Relaxed structures: In0.0625Ga0.9375As/GaAs on In0.0625Ga0.9375As(001)

Each layer is strained to the substrate's lattice, and an alloy is one quasirandom cell.

A superlattice of the two layers (As48Ga46In2), relaxed in r2SCAN:
96
Lattice="8.0299 0 0 0 8.0299 0 0 0 33.9166" pbc="T T T"
In 0 0 0.728
Ga 4.015 0 0.74
Ga 0 4.015 0.726
Ga 4.015 4.015 0.738
As 2.096 0 2.233
As 5.934 0 2.233
As 2.005 4.015 2.151
As 6.025 4.015 2.151
Ga 2.022 2.024 3.593
Ga 6.008 2.024 3.593
Ga 2.021 6.006 3.593
Ga 6.008 6.006 3.593
As 0 2.008 4.988
As 4.015 2.02 5.01
As 0 6.022 4.988
As 4.015 6.01 5.01
Ga 0 0 6.404
Ga 4.015 0 6.407
Ga 0 4.015 6.402
Ga 4.015 4.015 6.405
As 2.008 0 7.82
As 6.022 0 7.82
As 2.02 4.015 7.798
As 6.01 4.015 7.798
Ga 2.023 2.022 9.214
Ga 6.007 2.022 9.214
Ga 2.023 6.008 9.214
Ga 6.007 6.008 9.214
As 0 2.095 10.575
As 0 5.935 10.575
As 4.015 2.005 10.654
As 4.015 6.024 10.654
In 0 0 12.082
Ga 4.015 0 12.079
Ga 0 4.015 12.066
Ga 4.015 4.015 12.068
As 2.009 4.015 13.485
As 6.021 4.015 13.485
As 2.102 0 13.579
As 5.928 0 13.579
Ga 2.027 2.03 14.933
Ga 6.003 2.03 14.933
Ga 2.027 6 14.933
Ga 6.003 6 14.933
As 0 2.011 16.317
As 0 6.019 16.317
As 4.015 2.033 16.359
As 4.015 5.997 16.359
Ga 0 0 17.725
Ga 4.015 0 17.733
Ga 0 4.015 17.731
Ga 4.015 4.015 17.78
As 2.005 0 19.138
As 6.025 0 19.138
As 1.996 4.015 19.156
As 6.034 4.015 19.156
Ga 2.004 2.004 20.551
Ga 6.026 2.004 20.551
Ga 2.004 6.026 20.551
Ga 6.026 6.026 20.551
As 0 2.005 21.959
As 4.015 2.007 21.954
As 0 6.025 21.959
As 4.015 6.023 21.954
Ga 0 0 23.362
Ga 4.015 0 23.361
Ga 0 4.015 23.362
Ga 4.015 4.015 23.362
As 2.005 0 24.764
As 6.024 0 24.764
As 2.007 4.015 24.768
As 6.023 4.015 24.768
Ga 2.005 2.004 26.17
Ga 6.025 2.004 26.17
Ga 2.005 6.026 26.17
Ga 6.025 6.026 26.17
As 0 2.005 27.583
As 4.015 1.998 27.567
As 0 6.025 27.583
As 4.015 6.032 27.567
Ga 4.015 4.015 28.946
Ga 0 0 28.997
Ga 4.015 0 28.989
Ga 0 4.015 28.986
As 2.011 0 30.405
As 6.019 0 30.405
As 2.031 4.015 30.364
As 5.999 4.015 30.364
Ga 2.028 2.026 31.79
Ga 6.002 2.026 31.79
Ga 2.028 6.004 31.79
Ga 6.002 6.004 31.79
As 0 2.1 33.144
As 0 5.93 33.144
As 4.015 2.008 33.237
As 4.015 6.022 33.237
